Relaxed structures: Im-3m Mo(110) on F-43m CdSe(110)

12 cells of Mo(110) on 3 of CdSe(110), with [1-1-2] along [1-1-2]; the film is strained by −3.0% and −3.0% in the plane and +2.1% along its normal. The learned potential PET-MAD placed the film on the substrate, for up to three pairs of terminations. DFT then relaxed up to 6 Å on each side of the interface, with the rest of the substrate held and the rest of the film rigid, and the same atoms of each slab alone.

The interface (Cd33Mo72Se33), relaxed in r2SCAN+rVV10:
138
Lattice="4.3211 6.1109 0 -8.6421 6.1109 0 0 0 50.4" pbc="T T F"
Se -2.155 1.693 7.484
Se -6.476 7.804 7.484
Se -2.155 7.804 7.484
Cd 0.005 0.479 8.216
Cd -4.316 6.59 8.216
Cd 0.005 6.59 8.216
Cd -2.156 3.071 9.709
Cd 2.165 3.071 9.709
Cd -2.156 9.182 9.709
Se -4.318 4.598 9.878
Se 0.003 4.598 9.878
Se -4.318 10.708 9.878
Se -2.156 1.574 11.946
Se -6.477 7.685 11.946
Se -2.156 7.685 11.946
Cd 0.005 0.041 12.035
Cd -4.316 6.152 12.035
Cd 0.005 6.152 12.035
Cd -2.16 3.055 14.141
Cd 2.16 3.055 14.141
Se -4.321 4.583 14.141
Se 0 4.583 14.141
Cd -2.16 9.166 14.141
Se -4.321 10.694 14.141
Cd 0 0 16.301
Se -2.161 1.528 16.301
Cd -4.321 6.111 16.301
Cd 0 6.111 16.301
Se -6.482 7.639 16.301
Se -2.161 7.639 16.301
Cd -2.16 3.055 18.462
Cd 2.16 3.055 18.462
Se -4.321 4.583 18.462
Se 0 4.583 18.462
Cd -2.16 9.166 18.462
Se -4.321 10.694 18.462
Cd 0 0 20.622
Se -2.16 1.528 20.622
Cd -4.321 6.111 20.622
Cd 0 6.111 20.622
Se -6.482 7.639 20.622
Se -2.161 7.639 20.622
Cd -2.16 3.055 22.783
Cd 2.16 3.055 22.783
Se -4.321 4.583 22.783
Se 0 4.583 22.783
Cd -2.16 9.166 22.783
Se -4.321 10.694 22.783
Cd 0.077 6.256 24.808
Cd -0.018 0.068 24.891
Cd -4.32 6.113 24.92
Se -2.166 7.627 24.916
Se -2.115 1.651 25.043
Se -6.468 7.656 24.98
Se -0.058 4.72 26.941
Cd 2.087 3.197 27.038
Se -4.283 4.513 27.012
Se -4.302 10.673 26.983
Cd -2.15 9.112 27.077
Cd -2.092 3.063 27.39
Cd -4.586 5.711 29.299
Cd 0.266 5.676 29.318
Cd -3.422 11.434 29.308
Se -1.655 1.449 29.507
Se 1.695 2.459 29.64
Se -2.133 7.989 29.568
Mo 0.111 1.407 31.544
Mo -2.039 3.015 31.609
Mo 0.88 4.019 31.635
Mo -6.293 6.005 31.613
Mo -2.74 9.602 31.612
Mo -1.3 5.457 31.693
Mo 1.622 6.535 31.688
Mo -3.441 7.04 31.672
Mo -0.551 8.053 31.656
Mo -5.552 8.555 31.721
Mo -4.151 4.451 31.781
Mo -4.878 11.07 31.758
Mo -1.286 0.928 33.925
Mo -3.419 2.443 33.94
Mo -0.549 3.448 33.86
Mo -5.595 3.974 33.899
Mo 2.319 4.479 33.919
Mo -2.717 4.997 33.926
Mo -7.765 5.524 33.871
Mo 0.143 6.013 33.914
Mo -1.996 7.557 33.911
Mo -7.034 8.057 33.901
Mo -4.13 9.069 33.945
Mo -4.885 6.538 33.954
Mo 0.164 1.431 36.185
Mo -1.994 2.962 36.193
Mo 0.885 3.977 36.186
Mo -4.156 4.49 36.212
Mo -1.275 5.505 36.185
Mo -6.314 6.021 36.189
Mo 1.605 6.521 36.2
Mo -3.436 7.032 36.202
Mo -0.553 8.056 36.194
Mo -5.596 8.569 36.205
Mo -2.717 9.588 36.174
Mo -4.878 11.112 36.203
Mo -1.277 0.921 38.471
Mo -3.437 2.449 38.471
Mo -0.557 3.467 38.471
Mo -5.598 3.976 38.471
Mo 2.324 4.486 38.471
Mo -2.717 4.995 38.471
Mo -7.758 5.504 38.471
Mo 0.164 6.013 38.471
Mo -4.878 6.522 38.471
Mo -1.997 7.541 38.471
Mo -7.038 8.05 38.471
Mo -4.157 9.069 38.471
Mo 0.166 1.431 40.739
Mo -1.995 2.959 40.739
Mo 0.886 3.977 40.739
Mo -4.155 4.486 40.739
Mo -1.275 5.505 40.739
Mo -6.316 6.014 40.739
Mo 1.606 6.523 40.739
Mo -3.435 7.033 40.739
Mo -0.555 8.051 40.739
Mo -5.596 8.56 40.739
Mo -2.715 9.579 40.739
Mo -4.876 11.107 40.739
Mo -1.275 0.92 42.946
Mo -3.435 2.447 42.946
Mo -0.554 3.466 42.946
Mo -5.596 3.975 42.946
Mo 2.326 4.484 42.946
Mo -2.715 4.994 42.946
Mo -7.756 5.503 42.946
Mo 0.166 6.012 42.946
Mo -4.876 6.521 42.946
Mo -1.995 7.54 42.946
Mo -7.036 8.049 42.946
Mo -4.155 9.067 42.946

The strained slab of Im-3m Mo(110) alone (Mo72), relaxed in r2SCAN+rVV10:
72
Lattice="4.3211 6.1109 0 -8.6421 6.1109 0 0 0 25.6" pbc="T T F"
Mo 0.17 1.451 7.164
Mo -1.99 2.978 7.163
Mo 0.89 3.997 7.164
Mo -4.151 4.506 7.164
Mo -1.27 5.524 7.164
Mo -6.311 6.034 7.163
Mo 1.611 6.543 7.163
Mo -3.431 7.053 7.163
Mo -0.55 8.071 7.164
Mo -5.591 8.579 7.163
Mo -2.71 9.598 7.163
Mo -4.871 11.127 7.164
Mo -1.269 0.942 9.37
Mo -3.429 2.469 9.37
Mo -0.549 3.488 9.37
Mo -5.59 3.997 9.37
Mo 2.332 4.506 9.37
Mo -2.709 5.016 9.37
Mo -7.75 5.525 9.37
Mo 0.172 6.034 9.37
Mo -4.87 6.543 9.37
Mo -1.989 7.562 9.37
Mo -7.03 8.071 9.37
Mo -4.149 9.089 9.37
Mo 0.172 1.451 11.649
Mo -1.988 2.979 11.649
Mo 0.892 3.998 11.649
Mo -4.149 4.507 11.649
Mo -1.268 5.525 11.649
Mo -6.309 6.035 11.649
Mo 1.612 6.544 11.649
Mo -3.429 7.053 11.649
Mo -0.548 8.072 11.649
Mo -5.589 8.581 11.649
Mo -2.709 9.599 11.649
Mo -4.869 11.127 11.649
Mo -1.269 0.943 13.93
Mo -3.429 2.47 13.93
Mo -0.548 3.489 13.93
Mo -5.59 3.998 13.93
Mo 2.332 4.507 13.93
Mo -2.709 5.016 13.93
Mo -7.75 5.526 13.93
Mo 0.172 6.035 13.93
Mo -4.87 6.544 13.93
Mo -1.989 7.563 13.93
Mo -7.03 8.072 13.93
Mo -4.149 9.09 13.93
Mo 0.174 1.452 16.198
Mo -1.987 2.98 16.198
Mo 0.894 3.999 16.198
Mo -4.147 4.508 16.198
Mo -1.267 5.526 16.198
Mo -6.308 6.036 16.198
Mo 1.614 6.545 16.198
Mo -3.427 7.054 16.198
Mo -0.546 8.073 16.198
Mo -5.588 8.582 16.198
Mo -2.707 9.6 16.198
Mo -4.867 11.128 16.198
Mo -1.267 0.941 18.405
Mo -3.427 2.469 18.405
Mo -0.546 3.487 18.405
Mo -5.588 3.997 18.405
Mo 2.334 4.506 18.405
Mo -2.707 5.015 18.405
Mo -7.748 5.524 18.405
Mo 0.174 6.034 18.405
Mo -4.867 6.543 18.405
Mo -1.987 7.561 18.405
Mo -7.028 8.071 18.405
Mo -4.147 9.089 18.405
